Relaxed structures: In0.25Ga0.75Sb/Al0.0625Ga0.9375Sb on In0.125Al0.875Sb(001)

Each layer is strained to the substrate's lattice, and an alloy is one quasirandom cell.

Bulk Al0.0625Ga0.9375Sb, strained in its (001) plane (Al0.0625Ga0.9375Sb), relaxed in r2SCAN+rVV10:
{"group": "Pmm2", "cell": {"a": 8.782, "b": 8.782, "c": 12.057}, "sites": [["Al", "1a", 0, 0, 0.0625], ["Ga", "1a", 0, 0, 0.5624], ["Ga", "1b", 0, 0.5, 0.0624], ["Ga", "1b", 0, 0.5, 0.5625], ["Ga", "1c", 0.5, 0, 0.0625], ["Ga", "1c", 0.5, 0, 0.5625], ["Ga", "1d", 0.5, 0.5, 0.0624], ["Ga", "1d", 0.5, 0.5, 0.5625], ["Ga", "4i", 0.2502, 0.2503, 0.8122], ["Ga", "4i", 0.2503, 0.2502, 0.3129], ["Sb", "2e", 0.25, 0, 0.6874], ["Sb", "2e", 0.2511, 0, 0.1881], ["Sb", "2f", 0.2501, 0.5, 0.1875], ["Sb", "2f", 0.2502, 0.5, 0.6872], ["Sb", "2g", 0, 0.25, 0.4375], ["Sb", "2g", 0, 0.251, 0.9369], ["Sb", "2h", 0.5, 0.2501, 0.9374], ["Sb", "2h", 0.5, 0.2502, 0.4378]]}

A superlattice of the two layers (2 Al, 39 Ga, 7 In and 48 Sb atoms), relaxed in r2SCAN:
96
Lattice="8.7823 0 0 0 8.7823 0 0 0 36.7428" pbc="T T T"
Ga 4.447 0.004 0.775
In 8.74 0.004 0.776
Ga 4.432 4.386 0.785
Ga 8.734 4.387 0.762
Sb 2.186 4.39 2.191
Sb 2.293 0.002 2.272
Sb 6.504 0.012 2.449
Sb 6.587 4.379 2.368
In 2.205 2.219 3.931
In 2.204 6.564 3.927
Ga 6.567 6.568 3.902
Ga 6.568 2.214 3.954
Sb 8.696 2.194 5.538
Sb 4.493 6.573 5.522
Sb 8.671 6.586 5.499
Sb 4.47 2.207 5.562
Ga 4.436 4.408 7.03
Ga 8.728 4.408 7.024
Ga 4.438 8.763 7.032
Ga 8.729 8.763 7.027
Sb 2.203 4.473 8.454
Sb 2.192 8.696 8.474
Sb 6.585 -0.001 8.602
Sb 6.571 4.392 8.581
In 2.215 2.205 10.087
Ga 6.569 2.21 10.086
Ga 2.215 6.571 10.067
Ga 6.574 6.573 10.082
Sb 8.773 6.508 11.547
Sb 8.678 2.281 11.639
Sb 4.409 6.588 11.621
Sb 4.497 2.19 11.712
Ga 4.441 4.413 13.168
Ga 8.719 4.42 13.171
Ga 4.46 8.757 13.186
In 8.729 8.759 13.195
Sb 2.19 4.395 14.569
Sb 2.298 -0.001 14.671
Sb 6.574 4.419 14.777
Sb 6.499 8.76 14.879
In 2.212 2.229 16.315
Ga 6.557 2.226 16.32
In 2.212 6.556 16.32
Ga 6.557 6.561 16.368
Sb 8.688 2.209 17.898
Sb 8.698 6.575 17.918
Sb 4.475 2.222 17.95
Sb 4.465 6.563 17.971
Ga 4.426 0.006 19.43
Al 8.75 0.005 19.412
Ga 8.747 4.387 19.423
Ga 4.424 4.387 19.476
Sb 2.201 0.006 20.899
Sb 2.184 4.387 20.911
Sb 6.584 0.003 20.97
Sb 6.598 4.389 20.984
Ga 2.195 2.194 22.424
Ga 2.195 6.589 22.415
Ga 6.589 2.193 22.47
Ga 6.588 6.59 22.466
Sb 0.011 2.193 23.948
Sb 4.381 2.197 23.945
Sb 0.012 6.59 23.944
Sb 4.38 6.586 23.941
Ga 0.007 -0.001 25.445
Ga 4.386 -0.001 25.445
Ga 0.007 4.392 25.445
Ga 4.386 4.392 25.444
Sb 2.194 0 26.949
Sb 6.591 0 26.941
Sb 6.586 4.392 26.943
Sb 2.198 4.392 26.951
Ga 2.195 2.194 28.447
Ga 6.59 2.195 28.448
Ga 2.195 6.588 28.447
Ga 6.59 6.588 28.448
Sb 4.389 2.184 29.944
Sb 4.389 6.598 29.944
Sb 0.005 2.201 29.957
Sb 0.005 6.581 29.956
Ga 4.385 4.392 31.416
Al 0.01 -0.001 31.476
Ga 4.386 -0.001 31.47
Ga 0.01 4.392 31.464
Sb 6.564 4.392 32.919
Sb 2.224 4.393 32.956
Sb 2.21 8.781 33.007
Sb 6.577 8.781 32.969
Ga 6.565 2.217 34.438
Ga 6.566 6.565 34.442
Ga 2.225 2.218 34.491
Ga 2.225 6.564 34.498
Sb 8.76 2.281 35.915
Sb 8.758 6.501 35.923
Sb 4.423 2.201 36.007
Sb 4.426 6.58 36.015
